Relaxed structures: Nb2Te

In Nb2Te, a fraction x of the Te atoms was replaced by S. Every composition used one cell of 12 atoms with 4 of these sites, and the atoms and the lattice relaxed.

Nb2Te (P4/nmm), relaxed in r2SCAN+rVV10+SOC:
{"group": "P4/nmm", "origin": 2, "cell": {"a": 3.479, "c": 10.724}, "sites": [["Nb", "2c", 0.25, 0.25, 0.2168], ["Nb", "2c", 0.25, 0.25, 0.9297], ["Te", "2c", 0.25, 0.25, 0.6476]]}

Nb8Te3S (I4mm), relaxed in rVV10:
{"group": "I4mm", "cell": {"a": 4.894, "c": 21.865}, "sites": [["Nb", "2a", 0, 0, 0.1434], ["Nb", "2a", 0, 0, 0.2882], ["Nb", "2a", 0, 0, 0.6431], ["Nb", "2a", 0, 0, 0.7841], ["Nb", "4b", 0, 0.5, 0.2163], ["Nb", "4b", 0, 0.5, 0.3625], ["S", "2a", 0, 0, 0.9029], ["Te", "2a", 0, 0, 0.4351], ["Te", "4b", 0, 0.5, 0.0728]]}

Nb8Te3S (I4mm), relaxed in r2SCAN+rVV10+SOC:
{"group": "I4mm", "cell": {"a": 4.847, "c": 21.555}, "sites": [["Nb", "2a", 0, 0, 0.1427], ["Nb", "2a", 0, 0, 0.2884], ["Nb", "2a", 0, 0, 0.6426], ["Nb", "2a", 0, 0, 0.7841], ["Nb", "4b", 0, 0.5, 0.216], ["Nb", "4b", 0, 0.5, 0.363], ["S", "2a", 0, 0, 0.9028], ["Te", "2a", 0, 0, 0.4343], ["Te", "4b", 0, 0.5, 0.0736]]}

Nb8Te3S (I4mm), relaxed in HSE06+D3(BJ):
{"group": "I4mm", "cell": {"a": 4.773, "c": 19.955}, "sites": [["Nb", "2a", 0, 0, 0.1341], ["Nb", "2a", 0, 0, 0.29], ["Nb", "2a", 0, 0, 0.6354], ["Nb", "2a", 0, 0, 0.7874], ["Nb", "4b", 0, 0.5, 0.2139], ["Nb", "4b", 0, 0.5, 0.371], ["S", "2a", 0, 0, 0.9151], ["Te", "2a", 0, 0, 0.4413], ["Te", "4b", 0, 0.5, 0.0634]]}

Nb4TeS (Imma), relaxed in rVV10 (doubtful: two programs disagree under rVV10):
{"group": "Imma", "cell": {"a": 4.808, "b": 4.837, "c": 21.895}, "sites": [["Nb", "4e", 0, 0.25, 0.138], ["Nb", "4e", 0, 0.25, 0.2832], ["Nb", "4e", 0, 0.25, 0.6382], ["Nb", "4e", 0, 0.25, 0.7867], ["S", "4e", 0, 0.25, 0.4028], ["Te", "4e", 0, 0.25, 0.9364]]}

Nb4TeS (Imma), relaxed in r2SCAN+rVV10+SOC:
{"group": "Imma", "cell": {"a": 4.761, "b": 4.79, "c": 21.652}, "sites": [["Nb", "4e", 0, 0.25, 0.213], ["Nb", "4e", 0, 0.25, 0.3619], ["Nb", "4e", 0, 0.25, 0.7169], ["Nb", "4e", 0, 0.25, 0.8622], ["S", "4e", 0, 0.25, 0.5979], ["Te", "4e", 0, 0.25, 0.0649]]}

Nb4TeS (Imma), relaxed in HSE06+D3(BJ):
{"group": "Imma", "cell": {"a": 4.664, "b": 4.736, "c": 20.086}, "sites": [["Nb", "4e", 0, 0.25, 0.1303], ["Nb", "4e", 0, 0.25, 0.2888], ["Nb", "4e", 0, 0.25, 0.6307], ["Nb", "4e", 0, 0.25, 0.7859], ["S", "4e", 0, 0.25, 0.9137], ["Te", "4e", 0, 0.25, 0.4439]]}

Nb8TeS3 (I4mm), relaxed in rVV10:
{"group": "I4mm", "cell": {"a": 4.791, "c": 20.535}, "sites": [["Nb", "2a", 0, 0, 0.2161], ["Nb", "2a", 0, 0, 0.3742], ["Nb", "2a", 0, 0, 0.713], ["Nb", "2a", 0, 0, 0.8735], ["Nb", "4b", 0, 0.5, 0.1321], ["Nb", "4b", 0, 0.5, 0.2892], ["S", "2a", 0, 0, 0.0877], ["S", "4b", 0, 0.5, 0.4205], ["Te", "2a", 0, 0, 0.5518]]}

Nb8TeS3 (I4mm), relaxed in r2SCAN+rVV10+SOC:
{"group": "I4mm", "cell": {"a": 4.745, "c": 20.149}, "sites": [["Nb", "2a", 0, 0, 0.2156], ["Nb", "2a", 0, 0, 0.3756], ["Nb", "2a", 0, 0, 0.7125], ["Nb", "2a", 0, 0, 0.8751], ["Nb", "4b", 0, 0.5, 0.131], ["Nb", "4b", 0, 0.5, 0.2895], ["S", "2a", 0, 0, 0.0866], ["S", "4b", 0, 0.5, 0.4207], ["Te", "2a", 0, 0, 0.5522]]}

Nb8TeS3 (I4mm), relaxed in HSE06+D3(BJ):
{"group": "I4mm", "cell": {"a": 4.675, "c": 18.726}, "sites": [["Nb", "2a", 0, 0, 0.2119], ["Nb", "2a", 0, 0, 0.3839], ["Nb", "2a", 0, 0, 0.7109], ["Nb", "2a", 0, 0, 0.885], ["Nb", "4b", 0, 0.5, 0.123], ["Nb", "4b", 0, 0.5, 0.2923], ["S", "2a", 0, 0, 0.072], ["S", "4b", 0, 0.5, 0.43], ["Te", "2a", 0, 0, 0.5456]]}

Nb2S (P4/nmm), relaxed in r2SCAN+rVV10+SOC:
{"group": "P4/nmm", "origin": 2, "cell": {"a": 3.338, "c": 9.217}, "sites": [["Nb", "2c", 0.25, 0.25, 0.2719], ["Nb", "2c", 0.25, 0.25, 0.9167], ["S", "2c", 0.25, 0.25, 0.6285]]}
